Na2Au2SnPbO4 (C2)

This crystal was built from AgAuPbO2 (C2/c; itself a constructed crystal) by replacing 50% of the Pb by Sn in an ordered pattern, then replacing Ag by Na.

Our DFT code relaxed the cell in PBEsol, with our DFT code's soft PAW datasets, plane waves to 420 eV, Gaussian smearing of 0.02 eV. That geometry also served for the hybrid HSE06 (VASP).

Computing times, on virtual CPUs of a shared AMD EPYC server
Method | k-points | One run
PBEsol (our DFT code) | 5×5×5 | 55 s on 1 CPU
HSE06 (VASP) | 3×3×3 | not given
One run is the wall time to compute the 10-atom cell from scratch, at fixed geometry with those k-points, plus any analysis of its bands, orbitals and charges, which differs between methods.

Spin-orbit coupling is left out of the properties listed below, though the crystal holds Pb.

The crystal is monoclinic, C2 (No. 5), with a = 8.899 Å, b = 7.956 Å, c = 6.088 Å, β = 131.2°. Its sites are O 4c (0.197, 0.482, 0.451), 4c (0.304, 0.009, 0.033); Na 4c (0.246, 0.254, 0.749); Au 4c (0.000, 0.999, 0.254); Sn 2a (0, 0.372, 0); Pb 2b (0, 0.641, 1/2). Na has 4 O at 2.39 to 2.69 Å; Sn has 4 O at 2.18 to 2.24 Å; Pb has 4 O at 2.34 to 2.39 Å.

At 0 K, PBEsol finds no imaginary vibration at the zone centre. The machine-learned potential SevenNet-l3i5 relaxes the crystal into a higher symmetry, or very nearly so.

Property | Method and value
Band gap (eV) | PBEsol gives 0.33, HSE06 gives 1.10
Formation energy (eV/atom) | PBEsol gives −0.934
Volume per atom (Å³) | PBEsol gives 16.22
Bulk modulus (GPa) | PBEsol gives 44
Harmonic-mean electron mass (m_e) | PBEsol gives 0.421
Harmonic-mean hole mass (m_e) | PBEsol gives 0.50
Shear modulus (GPa) | PBEsol gives 15
Debye temperature from elasticity (K) | PBEsol gives 177
Highest TO phonon at Γ (cm⁻¹) | PBEsol gives 564

In PBEsol the gap is indirect; the conduction edge is mainly Pb p and Sn p. r2SCAN in our DFT code has no result, as it relaxes the crystal to another structure. The hybrid HSE06 in our DFT code has no result, as it relaxes the crystal to another structure.